Relaxed surfaces of KLiPbO2 (C2/m)

Miller indices refer to the conventional cell with roughly a = 13.6 Å, b = 3.5 Å, c = 10.1 Å, beta = 125.8°. A slab's termination, or an adsorbate's site, needn't be the most stable one. Unless it was free, the lattice is the bulk crystal's, which may come from another functional.

A (001) slab (4 K, 4 Li, 8 O and 4 Pb atoms), relaxed in r2SCAN+rVV10:
20
Lattice="3.362 0 0 -1.681 6.7726 0 0 0 28.1276" pbc="T T F"
Pb 0 2.061 7.56
O 1.681 1.127 8.752
O 0 3.626 9.034
K 1.681 5.731 9.095
Li 1.681 2.886 9.653
Li 0 3.955 10.903
K 0 1.132 11.531
O 1.681 3.229 11.528
O 0 5.708 11.814
Pb 1.681 4.784 13.002
Pb 1.681 1.29 15.126
O 0 0.366 16.313
O 1.681 2.844 16.6
K 0 4.942 16.596
Li 0 2.119 17.225
Li 1.681 3.188 18.475
K 1.681 0.343 19.033
O 0 2.448 19.093
O 1.681 4.947 19.376
Pb 0 4.012 20.568

A (001) slab (6 K, 6 Li, 12 O and 6 Pb atoms), relaxed in r2SCAN+rVV10 with the first 12 atoms held:
30
Lattice="3.362 0 0 -1.681 6.7726 0 0 0 35.3698" pbc="T T F"
Pb 1.681 4.783 13.105
Pb 1.681 1.291 15.022
O 0 0.406 16.209
O 1.681 2.869 16.445
K 0 4.967 16.508
Li 0 2.167 17.071
Li 1.681 3.208 18.299
K 1.681 0.408 18.862
O 0 2.506 18.924
O 1.681 4.969 19.16
Pb 0 4.084 20.348
Pb 0 0.592 22.264
Pb 0 2.051 7.664
O 1.681 1.12 8.86
O 0 3.618 9.133
K 1.681 5.716 9.19
Li 1.681 2.885 9.756
Li 0 3.951 11.006
K 0 1.12 11.58
O 1.681 3.23 11.626
O 0 5.701 11.91
O 0 6.446 23.46
O 0 2.144 23.744
K 1.681 4.254 23.79
Li 1.681 1.423 24.364
Li 0 2.49 25.613
O 1.681 1.756 26.236
K 1.681 6.431 26.179
O 0 4.254 26.509
Pb 1.681 3.324 27.706
